Relaxed point defects in ZnSiN2 (Pna21)

Each is one defect in a periodic cell, named by the atoms that it adds and removes. Nearby atoms may have rearranged, and its site needn't be the most stable one. Unless it was free, the lattice is the bulk crystal's, which may come from another functional.

One N vacancy (N31Si16Zn16, charge +3), relaxed in r2SCAN:
63
Lattice="-5.2347 -6.2535 5.022 5.2347 -6.2535 5.022 -5.2347 6.2535 5.022" pbc="T T T"
N 0.575 -2.184 2.026
N -2.041 -0.943 2.033
Si -0.367 -0.807 2.515
N -2.9 -2.501 4.238
N -0.287 -0.616 4.245
N -3.177 -5.301 4.544
N -0.566 -4.078 4.545
N 2.057 -5.299 4.552
N -3.177 0.946 4.55
Zn -4.832 -2.4 4.66
Si -4.844 -5.478 5.027
Si 0.401 -5.442 5.042
Si -2.238 -3.908 4.996
Si 2.993 -3.897 5.021
Zn 0.445 -2.336 5.016
Zn -2.173 -0.773 4.988
Si -4.845 0.773 4.996
Si -2.251 2.348 5.037
Zn -4.799 3.907 5.024
N -2.374 -3.757 6.745
N -4.922 0.582 6.745
N -4.922 -5.66 6.758
N 0.289 -5.632 6.76
N 2.904 -3.729 6.761
N -2.331 2.498 6.766
N 0.567 -8.426 7.05
N -2.027 -0.921 7.044
N -2.058 -7.207 7.059
N 0.554 -2.177 7.056
Si -2.994 -8.606 7.539
Si 2.253 -8.583 7.511
Si -0.395 -7.029 7.514
Zn 2.156 -5.504 7.538
Zn -0.351 -3.934 7.549
Si -0.331 -0.751 7.54
Zn -5.658 2.42 7.542
Zn -3.06 -5.499 7.552
Zn -5.878 -4.198 7.611
Zn -3.048 0.792 7.558
Si -2.569 -2.383 7.651
Si -5.893 -0.416 7.653
N -2.906 -8.761 9.272
N -0.298 -6.875 9.262
N -8.143 -2.507 9.278
N -2.895 -2.5 9.287
N -5.538 -0.604 9.279
N -0.285 -0.613 9.269
N -0.564 -10.339 9.584
N -3.18 -5.298 9.57
N -5.798 -4.071 9.566
N -0.564 -4.085 9.57
Zn -2.195 -7.032 10.001
Si -4.844 -5.479 10.038
Zn -4.82 -2.358 10.02
Si -2.226 -3.942 10.069
Zn -7.474 -0.791 10.088
Zn -2.157 -0.734 10.072
N -4.943 -5.618 11.77
N -2.308 -3.742 11.789
N -2.105 -7.197 12.053
Zn -5.698 -3.914 12.52
Si -3.019 -8.607 12.581
Zn -3.137 -5.393 12.566

One N vacancy (N31Si16Zn16, charge -3), loosely relaxed in r2SCAN:
63
Lattice="-5.2347 -6.2535 5.022 5.2347 -6.2535 5.022 -5.2347 6.2535 5.022" pbc="T T T"
N 0.536 -2.17 2.05
N -2.068 -0.94 2.041
Si -0.399 -0.763 2.529
N -2.916 -2.499 4.205
N -0.282 -0.631 4.266
N 2.029 -5.3 4.53
N -3.199 0.936 4.532
N -3.186 -5.283 4.579
N -0.597 -4.064 4.564
Si 0.346 -5.495 4.986
Si -4.863 -5.445 5.041
Si -2.283 -3.859 5.04
Si 2.987 -3.917 5.01
Zn 0.436 -2.359 5.04
Si -4.87 0.755 5.024
Si -2.248 2.313 5.043
Zn -4.788 3.893 5.028
Zn -2.217 -0.796 5.059
Zn -4.81 -2.24 5.213
N 0.24 -5.612 6.73
N 2.841 -3.793 6.728
N -4.958 0.57 6.735
N -4.986 -5.612 6.774
N -2.444 -3.614 6.768
N -2.362 2.517 6.77
N 0.548 -8.417 7.017
N -2.097 -7.191 7.028
N 0.581 -2.187 7.081
N -7.256 -0.997 7.054
N -1.93 -0.882 7.059
Si -5.278 -1.211 7.408
Si -3.021 -8.586 7.531
Si 2.212 -8.597 7.516
Si -0.414 -7.024 7.489
Zn 2.139 -5.471 7.523
Zn -3.096 -5.399 7.524
Zn -0.519 -3.876 7.525
Zn -5.61 -3.67 7.513
Zn -3.099 0.736 7.515
Zn -5.674 2.267 7.528
Si -3.13 -2.116 7.581
Si -0.306 -0.764 7.559
N -0.342 -6.809 9.181
N -2.918 -8.762 9.261
N -8.141 -2.546 9.269
N -2.827 -2.474 9.327
N -5.523 -0.633 9.253
N -0.246 -0.619 9.298
N -0.598 -10.362 9.519
N -3.178 -5.288 9.565
N -0.555 -4.073 9.571
N -5.835 -4.159 9.676
Zn -4.802 -2.386 9.906
Zn -7.371 -0.791 9.97
Zn -2.167 -0.747 10.043
Zn -2.135 -7.05 10.086
Si -4.841 -5.488 10.078
Si -2.223 -3.896 10.052
N -4.846 -5.634 11.816
N -2.327 -3.747 11.788
Si -2.959 -8.618 12.544
Zn -5.669 -3.904 12.529
Zn -2.934 -5.535 12.573

One N vacancy (N31Si16Zn16, charge -1), loosely relaxed in r2SCAN:
63
Lattice="-5.2347 -6.2535 5.022 5.2347 -6.2535 5.022 -5.2347 6.2535 5.022" pbc="T T T"
N 0.577 -2.261 2.038
N -1.918 -0.898 2.083
Si -0.187 -0.793 2.67
N -2.908 -2.501 4.262
N -0.326 -0.698 4.416
N 2.042 -5.295 4.531
N -3.191 0.944 4.526
N -3.213 -5.279 4.556
N -0.587 -4.093 4.57
Si 0.377 -5.476 5.024
Si -4.943 -5.255 5.019
Si 2.974 -3.873 4.965
Zn -4.814 -2.33 5.003
Si -4.858 0.789 5.015
Si -2.224 2.329 4.976
Zn -4.794 3.949 5.027
Si -2.261 -3.911 5.054
Zn 0.425 -2.396 5.092
Zn -2.206 -0.782 5.068
N 2.912 -3.732 6.708
N -4.943 0.596 6.748
N -2.32 2.49 6.708
N 0.303 -5.616 6.759
N -2.384 -3.802 6.798
N 0.64 -8.36 7.012
N -2.031 -7.236 7.031
N -4.671 -2.184 7.058
N 0.557 -2.176 7.117
N -2.052 -0.97 7.102
N -7.291 -0.949 7.05
Zn -5.559 -4.129 7.228
Si -2.983 -8.625 7.508
Si 2.308 -8.548 7.545
Si -0.368 -7.02 7.515
Zn -3.325 -5.623 7.545
Zn 2.222 -5.47 7.508
Zn -0.48 -3.922 7.545
Si -5.619 -0.799 7.529
Zn -3.047 0.774 7.519
Zn -5.67 2.32 7.547
Si -3.009 -2.365 7.557
Si -0.379 -0.758 7.584
N -0.646 -10.197 9.345
N -2.962 -8.739 9.251
N -0.299 -6.853 9.252
N -8.128 -2.514 9.256
N -2.898 -2.502 9.293
N -5.534 -0.616 9.264
N -0.282 -0.54 9.319
N -5.793 -4.128 9.49
N -3.179 -5.301 9.622
N -0.564 -4.064 9.582
Zn -2.187 -7.03 10.024
Zn -4.809 -2.374 9.987
Zn -7.444 -0.758 10.029
Si -4.856 -5.5 10.069
Si -2.236 -3.906 10.064
Zn -2.142 -0.759 10.089
N -4.945 -5.625 11.804
N -2.308 -3.721 11.801
Zn -5.643 -3.836 12.421
Si -2.985 -8.605 12.549
Zn -3.063 -5.456 12.569

One N vacancy (N31Si16Zn16, charge +2, atomic moments summing to 0.5 μB), relaxed in r2SCAN:
63
Lattice="-5.2347 -6.2535 5.022 5.2347 -6.2535 5.022 -5.2347 6.2535 5.022" pbc="T T T"
N 0.57 -2.182 2.03
N -2.046 -0.946 2.035
Si -0.373 -0.798 2.515
N -2.904 -2.501 4.246
N -0.288 -0.616 4.247
N -3.177 -5.303 4.541
N -0.566 -4.078 4.547
N -3.179 0.954 4.545
N 2.058 -5.297 4.552
Zn -4.82 -2.379 4.789
Si -4.844 -5.48 5.024
Si 0.395 -5.45 5.036
Si -2.237 -3.91 5.005
Si 2.995 -3.899 5.023
Zn 0.441 -2.34 5.015
Zn -2.175 -0.768 4.999
Si -4.847 0.783 5.004
Si -2.246 2.35 5.032
Zn -4.801 3.907 5.021
N -2.358 -3.745 6.749
N -4.925 0.604 6.748
N -4.927 -5.651 6.758
N 0.287 -5.628 6.761
N 2.911 -3.732 6.763
N -2.325 2.507 6.763
N -7.31 -0.954 7.042
N -2.045 -0.924 7.045
N 0.565 -8.426 7.058
N -2.056 -7.203 7.058
N 0.557 -2.178 7.055
Si -2.996 -8.6 7.537
Si 2.245 -8.589 7.52
Si -0.389 -7.029 7.521
Zn -3.052 -5.487 7.544
Zn 2.165 -5.491 7.533
Zn -0.406 -3.912 7.54
Si -0.358 -0.77 7.54
Zn -3.045 0.795 7.548
Zn -5.667 2.386 7.538
Zn -5.806 -4.098 7.584
Si -2.813 -2.346 7.589
Si -5.746 -0.602 7.595
N -2.903 -8.761 9.272
N -0.293 -6.872 9.269
N -8.142 -2.505 9.276
N -2.906 -2.501 9.283
N -5.527 -0.612 9.279
N -0.291 -0.614 9.27
N -0.558 -10.331 9.586
N -3.18 -5.299 9.57
N -5.795 -4.07 9.565
N -0.566 -4.081 9.568
Zn -2.193 -7.029 10.017
Si -4.846 -5.478 10.043
Zn -4.811 -2.354 10.038
Si -2.231 -3.927 10.057
Zn -7.445 -0.783 10.066
Zn -2.168 -0.753 10.059
N -4.944 -5.632 11.776
N -2.316 -3.743 11.785
Zn -5.682 -3.911 12.531
Si -3.015 -8.604 12.573
Zn -3.094 -5.431 12.557

One Si vacancy (N32Si15Zn16, charge -4), relaxed in r2SCAN:
63
Lattice="-5.2347 -6.2535 5.022 5.2347 -6.2535 5.022 -5.2347 6.2535 5.022" pbc="T T T"
N 0.544 -2.175 2.05
N -2.062 -0.947 2.058
Si -0.371 -0.733 2.548
N -2.885 -2.524 4.228
N -0.348 -0.656 4.314
N -2.941 -5.335 4.49
N 2.051 -5.271 4.546
N -3.193 0.962 4.535
N -0.491 -4.035 4.553
Si 0.391 -5.46 5.01
Si -2.208 -3.956 4.988
Si 3.014 -3.851 4.992
Zn -4.789 -2.449 5.013
Zn 0.419 -2.333 5.035
Zn -2.217 -0.799 5.011
Si -4.862 0.783 5.013
Si -2.237 2.349 5.027
Zn -4.791 3.99 5.038
N 0.28 -5.648 6.748
N -2.289 -3.719 6.744
N 2.871 -3.741 6.749
N -4.951 0.617 6.749
N -2.372 2.509 6.751
N 0.579 -8.43 7.035
N -4.944 -5.617 6.983
N 0.584 -2.188 7.02
N -7.27 -0.974 7.036
N -2.092 -0.946 7.007
N -2.034 -7.241 7.066
N -4.665 -2.167 7.053
Zn -3.107 -5.473 7.399
Zn -5.665 -3.937 7.404
Si -3.024 -8.597 7.545
Si 2.241 -8.601 7.525
Si -0.374 -7.058 7.531
Zn 2.194 -5.472 7.506
Zn -0.429 -3.889 7.539
Si -2.996 -2.346 7.53
Si -5.613 -0.788 7.531
Zn -3.041 0.772 7.549
Zn -5.686 2.352 7.537
Si -0.404 -0.819 7.567
N -0.388 -0.82 9.198
N -3 -8.715 9.272
N -0.268 -6.865 9.257
N -8.126 -2.52 9.258
N -2.933 -2.534 9.256
N -5.475 -0.621 9.254
N -0.665 -10.141 9.502
N -3.18 -5.316 9.586
N -5.811 -4.077 9.593
N -0.573 -4.097 9.57
Zn -2.174 -7.035 10.019
Si -4.868 -5.49 10.03
Si -2.248 -3.915 10.031
Zn -4.795 -2.36 10.027
Zn -7.479 -0.752 10.045
Zn -2.05 -0.672 10.062
N -4.961 -5.667 11.767
N -2.325 -3.733 11.761
Si -3.001 -8.597 12.547
Zn -3.131 -5.474 12.648
Zn -5.662 -3.987 12.644

One Si vacancy (N32Si15Zn16, charge -3, atomic moments summing to 0.7 μB), loosely relaxed in r2SCAN:
63
Lattice="-5.2347 -6.2535 5.022 5.2347 -6.2535 5.022 -5.2347 6.2535 5.022" pbc="T T T"
N 0.557 -2.172 2.059
N -2.059 -0.95 2.061
Si -0.367 -0.723 2.536
N -2.884 -2.514 4.233
N -0.321 -0.663 4.308
N -2.931 -5.306 4.463
N -0.482 -4.033 4.546
N -3.197 0.958 4.542
N 2.047 -5.308 4.55
Si 0.381 -5.473 5.016
Si -2.193 -3.925 4.995
Si 2.964 -3.91 5.037
Zn -4.755 -2.392 5.028
Zn 0.443 -2.336 5.032
Zn -2.193 -0.787 5.01
Si -4.865 0.785 5.021
Si -2.24 2.345 5.029
Zn -4.805 4.003 5.035
N -2.293 -3.718 6.741
N 0.281 -5.649 6.754
N 2.876 -3.752 6.766
N -4.958 0.612 6.756
N -2.359 2.501 6.761
N -4.973 -5.599 6.943
N 0.584 -2.194 7.016
N -7.279 -0.976 7.038
N -2.092 -0.949 7.002
N 0.571 -8.44 7.05
N -2.041 -7.228 7.066
N -4.67 -2.171 7.054
Zn -3.136 -5.463 7.392
Si -3.012 -8.598 7.532
Si 2.244 -8.6 7.525
Si -0.379 -7.055 7.531
Zn 2.194 -5.487 7.522
Zn -5.661 -3.932 7.46
Zn -0.432 -3.892 7.541
Si -2.997 -2.344 7.531
Si -5.621 -0.791 7.536
Zn -3.048 0.758 7.54
Zn -5.684 2.358 7.523
Si -0.406 -0.825 7.569
N -0.372 -0.779 9.196
N -2.926 -8.754 9.27
N -0.271 -6.874 9.264
N -8.131 -2.52 9.268
N -2.941 -2.536 9.257
N -5.501 -0.625 9.262
N -0.68 -10.083 9.465
N -3.181 -5.321 9.576
N -5.814 -4.08 9.602
N -0.573 -4.094 9.57
Zn -2.178 -7.021 10.026
Si -4.864 -5.49 10.03
Si -2.252 -3.918 10.029
Zn -4.799 -2.36 10.032
Zn -7.494 -0.745 10.043
Zn -2.043 -0.72 10.061
N -4.962 -5.671 11.765
N -2.331 -3.736 11.76
Si -3.005 -8.601 12.557
Zn -3.127 -5.479 12.614
Zn -5.659 -3.99 12.577

One interstitial N atom (N33Si16Zn16, charge +1), loosely relaxed in r2SCAN:
65
Lattice="-5.2347 -6.2535 5.022 5.2347 -6.2535 5.022 -5.2347 6.2535 5.022" pbc="T T T"
N 0.566 -2.273 2.016
N -2.092 -0.998 2.011
Si -0.457 -1.008 2.533
N -2.921 -2.532 4.242
N -0.314 -0.692 4.217
N -3.2 -5.318 4.544
N 2.05 -5.313 4.547
N -0.572 -4.094 4.543
N -3.185 0.942 4.535
Si -4.88 -5.484 4.855
Si 0.378 -5.478 5.027
Si -2.241 -3.921 5.01
Si 2.991 -3.923 5.019
Zn -4.798 -2.351 5.008
Zn 0.444 -2.382 5.018
Zn -2.2 -0.791 5.011
Si -4.857 0.785 5.009
Si -2.266 2.338 5.034
Zn -4.803 3.893 4.984
N -5.055 -5.878 6.626
N -2.297 -3.728 6.74
N -4.953 0.65 6.743
N 0.289 -5.653 6.76
N 2.905 -3.742 6.759
N -2.34 2.5 6.76
N 0.566 -2.186 7.03
N -4.642 -2.071 7.021
N -2.061 -0.954 7.032
N 0.543 -8.459 7.057
N -2.057 -7.211 7.051
N -7.283 -0.954 7.068
Si -2.997 -8.619 7.541
Si 2.199 -8.633 7.537
Si -0.372 -7.06 7.534
Zn 2.187 -5.484 7.527
N -4.686 -5.046 7.526
Zn -0.399 -3.893 7.518
Si -2.996 -2.336 7.523
Si -0.388 -0.787 7.457
Si -5.611 -0.726 7.529
Zn -3.059 0.77 7.519
Zn -5.7 2.3 7.54
Zn -2.72 -5.431 7.656
Zn -5.799 -3.505 7.651
N -0.306 -0.643 9.196
N -2.904 -8.776 9.271
N -0.287 -6.875 9.262
N -8.154 -2.514 9.265
N -2.917 -2.534 9.256
N -5.525 -0.614 9.267
N -0.565 -4.077 9.548
N -0.572 -10.333 9.559
N -3.118 -5.34 9.622
N -5.827 -4.041 9.597
Si -4.854 -5.483 9.891
Zn -7.415 -0.786 10.024
Zn -2.191 -0.792 10.004
Zn -2.156 -7.074 10.065
Si -2.224 -3.91 10.059
Zn -4.781 -2.328 10.059
N -4.958 -5.656 11.687
N -2.34 -3.754 11.785
Zn -3.094 -5.493 12.478
Zn -5.686 -3.944 12.477
Si -3.018 -8.588 12.554

One interstitial N atom (N33Si16Zn16, charge +3), loosely relaxed in r2SCAN:
65
Lattice="-5.2347 -6.2535 5.022 5.2347 -6.2535 5.022 -5.2347 6.2535 5.022" pbc="T T T"
N 0.585 -2.147 2.016
N -2.019 -0.935 2.025
Si -0.345 -0.764 2.518
Zn -2.741 0.798 2.639
N -2.876 -2.462 4.245
N -0.276 -0.595 4.242
N -3.24 -5.207 4.477
N -0.583 -4.063 4.542
N -3.153 0.978 4.561
N 1.987 -5.322 4.662
Si 0.296 -5.475 4.934
Si -4.881 -5.451 5.005
Si -2.251 -3.861 5.004
Zn 0.407 -2.323 5.033
Si -2.217 2.382 5.038
Zn -4.802 3.914 5.006
Si 2.966 -3.921 5.058
Zn -4.746 -2.433 5.083
Zn -2.151 -0.762 5.053
Si -4.807 0.813 5.06
N -1.685 -6.281 6.571
N -0.318 -5.844 6.701
N -4.951 -5.608 6.748
N -2.32 -3.643 6.733
N 2.88 -3.752 6.786
N -4.917 0.639 6.78
N -2.313 2.522 6.78
N 0.688 -8.519 7.048
N -4.661 -2.169 7.062
N 0.552 -2.174 7.053
N -7.294 -0.947 7.054
N -2.049 -0.89 7.077
N -1.814 -7.398 7.248
Si 2.348 -8.619 7.537
Zn -5.686 -3.845 7.549
Si -2.988 -2.271 7.543
Si -5.605 -0.781 7.488
Si -0.374 -0.763 7.542
Zn -5.652 2.349 7.528
Si -3.075 -8.7 7.592
Zn -3.258 -5.133 7.584
Zn -0.489 -3.811 7.567
Zn -3.051 0.776 7.572
Si -0.126 -7.269 7.77
N -5.546 -0.641 9.224
N -2.93 -8.769 9.296
N -8.147 -2.491 9.275
N -2.888 -2.501 9.268
N -0.284 -0.61 9.273
N -0.199 -6.907 9.388
N -0.54 -4.095 9.546
N -0.611 -10.325 9.575
N -3.165 -5.295 9.556
N -5.79 -4.053 9.578
Zn -7.513 -0.666 9.616
Zn -2.197 -7.02 10.044
Si -4.852 -5.458 10.048
Si -2.205 -3.898 10.037
Zn -4.776 -2.344 10.014
Zn -2.166 -0.785 10.039
N -4.933 -5.634 11.771
N -2.247 -3.743 11.764
Zn -3.069 -5.421 12.482
Si -3.022 -8.596 12.555
Zn -5.668 -3.965 12.574

One interstitial N atom (N33Si16Zn16, charge -1), loosely relaxed in r2SCAN:
65
Lattice="-5.2347 -6.2535 5.022 5.2347 -6.2535 5.022 -5.2347 6.2535 5.022" pbc="T T T"
N 0.542 -2.151 2.061
N -2.087 -0.945 2.064
Si -0.418 -0.758 2.537
N -2.96 -2.516 4.246
N -0.318 -0.494 4.246
N -0.687 -4.468 4.277
N -3.172 0.97 4.546
N -3.238 -5.274 4.591
N 2.046 -5.29 4.553
Si 0.39 -5.591 4.993
Si 2.966 -3.885 5.049
Zn -4.812 -2.341 5.02
Zn -2.165 -0.821 5.028
Si -4.846 0.799 4.997
Si -2.245 2.366 5.042
Zn -4.815 3.926 4.994
Si -4.889 -5.445 5.062
Si -2.214 -3.863 5.09
Zn 0.678 -1.973 5.113
N -0.548 -3.339 5.283
N 0.292 -5.69 6.723
N -4.927 0.602 6.725
N -5.005 -5.62 6.783
N -2.505 -3.809 6.839
N 2.871 -3.701 6.783
N -2.355 2.519 6.775
N -4.689 -2.166 7.042
N 0.538 -8.44 7.073
N -2.072 -7.195 7.056
N -2.059 -0.966 7.073
N -7.275 -0.909 7.08
N 0.625 -2.02 7.181
Zn -0.447 -3.841 7.323
Zn -5.667 2.355 7.436
Si -3.014 -8.581 7.538
Si -0.399 -7.039 7.529
Zn 2.148 -5.447 7.536
Zn -5.689 -3.879 7.541
Si -5.605 -0.78 7.528
Zn -3.063 0.776 7.529
Si 2.212 -8.603 7.551
Zn -3.118 -5.506 7.571
Si -3.029 -2.359 7.555
Si -0.398 -0.72 7.583
N -2.846 -8.721 9.263
N -0.289 -6.852 9.255
N -8.133 -2.479 9.315
N -2.914 -2.489 9.289
N -5.494 -0.741 9.261
N -0.343 -0.578 9.316
N -0.564 -4.064 9.539
N -0.601 -10.312 9.603
N -3.195 -5.284 9.602
N -5.814 -4.028 9.582
Si -2.231 -3.891 10.035
Zn -7.421 -0.719 10.04
Zn -2.14 -6.979 10.07
Si -4.873 -5.399 10.073
Zn -4.785 -2.381 10.076
Zn -2.197 -0.771 10.076
N -4.983 -5.57 11.808
N -2.346 -3.724 11.764
Si -2.987 -8.542 12.612
Zn -3.07 -5.43 12.608
Zn -5.706 -3.875 12.601

One interstitial N atom (N33Si16Zn16, charge -3), loosely relaxed in r2SCAN:
65
Lattice="-5.2347 -6.2535 5.022 5.2347 -6.2535 5.022 -5.2347 6.2535 5.022" pbc="T T T"
N 0.57 -2.22 2.002
Si -0.383 -0.809 2.424
N -3.012 -2.536 4.109
N -0.247 -0.609 4.113
N -0.563 -4.065 4.533
N -3.185 0.982 4.498
N -3.121 -5.196 4.567
N 1.984 -5.161 4.668
Zn -2.232 -0.733 4.786
Si -4.785 -5.495 4.972
Si 0.36 -5.431 5.039
Si 3.011 -3.875 5.046
Zn -4.786 -2.382 4.999
Si -4.85 0.772 5
Si -2.194 2.339 5.016
Zn -4.754 3.875 4.976
Zn 0.38 -2.325 5.084
Si -2.151 -3.652 5.177
N -1.606 -1.92 6.121
N -4.962 -5.662 6.702
N -4.963 0.635 6.728
N -2.319 2.517 6.743
N 0.27 -5.663 6.766
N 3.013 -3.726 6.787
N -2.42 -3.954 6.897
N 0.523 -8.455 6.987
N -2.055 -7.237 7.041
N 3.171 -7.244 6.962
N -4.61 -2.155 7.015
N 0.664 -2.252 7.119
N -7.247 -0.953 7.079
Si 2.198 -8.643 7.448
Zn 2.195 -5.473 7.425
Si -0.56 -0.915 7.423
Si -2.998 -8.606 7.53
Si -0.393 -7.066 7.515
Zn -5.552 -3.898 7.505
Zn -0.469 -3.921 7.523
Si -2.838 -2.258 7.459
Si -5.561 -0.785 7.522
Zn -5.73 2.339 7.546
Zn -3.115 -5.584 7.565
Zn -3.154 0.938 7.613
N -2.234 -0.652 7.928
N -0.278 -6.886 9.25
N -0.065 -0.672 9.236
N -2.882 -8.739 9.262
N -2.943 -2.659 9.26
N -8.046 -2.501 9.299
N -5.486 -0.598 9.255
N -0.571 -10.365 9.535
N -5.773 -4.112 9.549
N -3.166 -5.406 9.6
N -0.561 -4.109 9.565
Zn -2.122 -0.794 9.897
Si -4.853 -5.531 10.009
Si -2.251 -3.979 10.021
Zn -4.756 -2.351 9.971
Zn -7.419 -0.687 10.019
Zn -2.159 -7.066 10.076
N -5.007 -5.733 11.721
N -2.35 -3.802 11.751
Zn -5.67 -3.989 12.524
Si -2.934 -8.608 12.596
Zn -3.121 -5.498 12.603

One interstitial N atom (N33Si16Zn16, charge +2, atomic moments summing to 0.7 μB), loosely relaxed in r2SCAN:
65
Lattice="-5.2347 -6.2535 5.022 5.2347 -6.2535 5.022 -5.2347 6.2535 5.022" pbc="T T T"
N 0.568 -2.217 2.019
N -2.089 -0.983 2.019
Si -0.478 -0.995 2.565
N -2.917 -2.529 4.246
N -0.291 -0.62 4.213
N -3.192 -5.323 4.525
N 2.049 -5.318 4.547
N -0.571 -4.087 4.539
N -3.192 0.936 4.537
Si -4.87 -5.493 4.753
Si 0.377 -5.479 5.024
Si -2.238 -3.922 5.004
Si 2.987 -3.929 5.018
Zn -4.802 -2.356 5.013
Zn 0.446 -2.374 5.003
Zn -2.211 -0.785 5.007
Si -4.863 0.775 5.01
Si -2.276 2.328 5.042
Zn -4.802 3.879 4.988
N -5.043 -5.842 6.567
N -2.308 -3.742 6.742
N -4.955 0.635 6.744
N 0.286 -5.654 6.758
N 2.906 -3.747 6.76
N -2.354 2.501 6.766
N -2.049 -7.213 7.049
N 0.559 -2.19 7.017
N -4.663 -2.119 7.037
N -2.069 -0.964 7.022
N 0.552 -8.459 7.058
N -7.286 -0.961 7.063
N -4.587 -4.964 7.284
Si -2.993 -8.609 7.547
Si 2.204 -8.632 7.542
Si -0.362 -7.064 7.534
Zn 2.172 -5.478 7.53
Zn -0.385 -3.901 7.516
Si -3.003 -2.34 7.528
Si -0.405 -0.814 7.468
Si -5.616 -0.74 7.531
Zn -3.068 0.765 7.525
Zn -5.695 2.301 7.532
Zn -2.646 -5.448 7.695
Zn -5.851 -3.518 7.725
N -0.317 -0.67 9.197
N -2.906 -8.777 9.273
N -0.294 -6.884 9.264
N -8.151 -2.523 9.261
N -2.918 -2.53 9.258
N -5.528 -0.618 9.267
N -0.574 -10.345 9.55
N -0.575 -4.085 9.548
N -3.16 -5.326 9.622
N -5.82 -4.067 9.623
Si -4.857 -5.477 10.028
Zn -7.408 -0.798 10.024
Zn -2.202 -0.791 10.01
Zn -2.159 -7.077 10.067
Si -2.23 -3.902 10.061
Zn -4.777 -2.32 10.065
N -4.958 -5.656 11.754
N -2.335 -3.752 11.786
Si -3.027 -8.59 12.549
Zn -3.05 -5.498 12.485
Zn -5.702 -3.915 12.489

One interstitial N atom (N33Si16Zn16, charge -2, atomic moments summing to 0.8 μB), loosely relaxed in r2SCAN:
65
Lattice="-5.2347 -6.2535 5.022 5.2347 -6.2535 5.022 -5.2347 6.2535 5.022" pbc="T T T"
N 0.572 -2.213 2.003
N -2.062 -0.992 1.98
Si -0.374 -0.807 2.442
N -2.969 -2.589 4.147
N -0.238 -0.614 4.137
N -3.164 -5.318 4.514
N -0.591 -4.086 4.54
N -3.174 0.965 4.513
N 2 -5.198 4.66
Zn -2.215 -0.763 4.763
Si -4.832 -5.518 4.984
Si 0.364 -5.451 5.046
Si -2.255 -3.905 5.047
Si 3.012 -3.882 5.048
Zn -4.779 -2.384 5.005
Si -4.846 0.77 4.997
Si -2.192 2.333 5.018
Zn -4.752 3.86 4.976
Zn 0.351 -2.33 5.109
N -1.573 -1.69 6.284
N -4.955 -5.659 6.712
N -4.984 0.644 6.724
N -2.309 2.542 6.742
N 0.275 -5.655 6.771
N -2.411 -3.902 6.788
N 3.007 -3.739 6.786
N 0.543 -8.45 7.003
N -4.603 -2.151 7.014
N -2.051 -7.218 7.051
N 0.673 -2.222 7.13
N -7.236 -0.966 7.066
Zn 2.196 -5.473 7.45
Si -2.852 -2.253 7.45
Si 2.212 -8.651 7.467
Si -2.997 -8.592 7.536
Si -0.383 -7.06 7.521
Zn -3.092 -5.538 7.547
Zn -5.562 -3.894 7.51
Zn -0.464 -3.894 7.494
Si -0.521 -0.853 7.48
Si -5.561 -0.783 7.518
Zn -5.722 2.354 7.536
Zn -3.205 1.013 7.6
N -2.282 -0.578 7.869
N -2.904 -2.63 9.234
N -2.9 -8.753 9.269
N -0.266 -6.897 9.254
N -8.057 -2.515 9.293
N -0.16 -0.69 9.271
N -5.483 -0.609 9.257
N -0.568 -10.369 9.539
N -0.554 -4.112 9.541
N -3.161 -5.386 9.582
N -5.765 -4.108 9.554
Zn -2.157 -0.802 9.92
Si -4.844 -5.523 10.023
Si -2.232 -3.972 10.01
Zn -4.742 -2.361 9.977
Zn -7.393 -0.761 10.031
Zn -2.159 -7.068 10.061
N -4.978 -5.697 11.748
N -2.341 -3.796 11.741
Zn -3.093 -5.525 12.537
Zn -5.668 -3.965 12.528
Si -2.927 -8.614 12.589

One interstitial Zn atom (N32Si16Zn17, charge +2), relaxed in r2SCAN:
65
Lattice="-5.2347 -6.2535 5.022 5.2347 -6.2535 5.022 -5.2347 6.2535 5.022" pbc="T T T"
N 0.598 -2.226 1.997
N -2.019 -0.979 2.09
Si -0.277 -0.813 2.443
N -0.122 -0.649 4.184
N -2.938 -2.51 4.263
Zn -2.004 -0.718 4.3
N -3.175 -5.296 4.547
N -3.221 0.935 4.535
N 2.04 -5.317 4.623
N -0.572 -4.079 4.56
Zn -4.914 -2.465 4.922
Si -4.837 -5.494 5.011
Si 0.354 -5.48 5.045
Si 2.995 -3.918 5.045
Zn 0.468 -2.38 5.035
Si -4.952 0.847 4.962
Si -2.223 2.332 5.027
Zn -4.772 3.901 5
Si -2.24 -3.913 5.052
Zn -3.496 -0.752 5.952
N -4.914 -5.641 6.736
N -4.935 0.587 6.731
N 0.268 -5.647 6.774
N -2.334 -3.761 6.79
N 2.931 -3.741 6.771
N -2.306 2.49 6.757
N 0.56 -8.446 7.07
N -2.051 -7.223 7.058
N -4.643 -2.16 7.066
N 0.565 -2.194 7.06
N -7.3 -0.965 7.063
N -2.076 -0.981 7.228
Zn 2.145 -5.445 7.431
Si -2.976 -8.617 7.533
Si 2.222 -8.649 7.519
Si -0.391 -7.052 7.532
Zn -3.034 -5.501 7.546
Zn -5.67 -3.949 7.53
Zn -0.44 -3.901 7.508
Si -0.373 -0.803 7.544
Si -5.665 -0.788 7.575
Zn -5.662 2.352 7.557
Si -2.98 -2.43 7.664
Zn -3.001 0.907 7.698
N -2.89 -8.789 9.266
N -0.299 -6.878 9.276
N -8.13 -2.537 9.274
N -5.539 -0.624 9.286
N -0.274 -0.64 9.281
N -2.955 -2.538 9.368
N -0.591 -10.391 9.545
N -0.599 -4.031 9.55
N -3.152 -5.315 9.584
N -5.799 -4.124 9.556
Si -4.814 -5.489 10.048
Zn -2.166 -0.795 10.038
Zn -2.203 -7.057 10.052
Si -2.25 -3.927 10.09
Zn -4.851 -2.367 10.064
Zn -7.435 -0.785 10.052
N -4.952 -5.668 11.772
N -2.309 -3.784 11.817
Zn -5.658 -3.943 12.529
Si -3.002 -8.611 12.568
Zn -3.067 -5.501 12.57
